Relaxed point defects in La3ScO6 (R-3)

Each is one defect in a periodic cell, named by the atoms that it adds and removes. Nearby atoms may have rearranged, and its site needn't be the most stable one. Unless it was free, the lattice is the bulk crystal's, which may come from another functional.

One interstitial Ni atom (La18NiO36Sc6, charge +3, atomic moments summing to 1 μB), loosely relaxed in r2SCAN:
61
Lattice="5.0038 -8.6668 0 -5.0038 -8.6668 0 0 0 -11.4247" pbc="T T T"
Sc 0.005 -0.02 -11.283
O -1.234 -12.959 -10.661
O 1.823 -11.972 -10.682
O -0.547 -9.808 -10.678
La -2.494 -5.575 -9.954
La 1.444 -3.782 -9.982
La 1.048 -8.057 -9.947
O 0.574 -1.523 -9.782
Sc 0.018 -11.576 -9.596
O 3.529 -8.432 -9.572
O -4.062 -7.516 -9.554
La 3.285 -10.864 -9.183
La -2.26 -9.14 -9.184
La -1.023 -14.726 -9.066
O -0.943 -7.188 -8.953
O -0.739 -4.313 -8.959
O 1.645 -5.932 -8.936
O 0.756 -13.269 -8.462
O -1.841 -11.356 -8.468
O 1.136 -10.09 -8.488
Ni 4.994 -8.667 -8.269
Sc -0.007 -5.791 -7.607
O 3.984 -9.823 -7.089
O -3.497 -8.926 -7.088
O -0.649 -15.64 -6.87
O 0.648 -7.346 -6.299
O -1.667 -5.556 -6.287
O 1.032 -4.428 -6.314
La 0.962 -13.865 -6.162
La -2.507 -11.213 -6.192
La 1.543 -9.557 -6.214
Sc -0.017 -17.287 -5.535
La 2.464 -6.116 -5.256
O -1.053 -12.879 -5.198
O 1.719 -11.745 -5.195
O -0.658 -9.961 -5.224
La -1.494 -7.712 -5.221
La -0.92 -3.502 -5.221
O 3.13 -8.412 -4.608
O -3.798 -7.204 -4.598
O 0.68 -1.739 -4.625
Sc -0.001 -11.535 -3.878
O -1.164 -7.264 -2.978
O 1.905 -6.065 -2.972
O -0.683 -4.006 -2.982
O 0.629 -13.155 -2.589
O -1.697 -11.278 -2.574
O 1.076 -10.216 -2.563
La 2.557 -8.317 -2.303
La -3.473 -6.717 -2.289
La 0.939 -2.279 -2.299
Sc 0.022 -5.781 -1.893
La -1.539 -13.474 -1.501
La 2.443 -11.955 -1.507
La -0.868 -9.249 -1.495
O -0.616 -15.751 -1.036
O 3.937 -9.998 -1.047
O -3.299 -8.894 -1.025
O 0.777 -7.532 -0.809
O -1.899 -5.572 -0.819
O 1.153 -4.233 -0.847
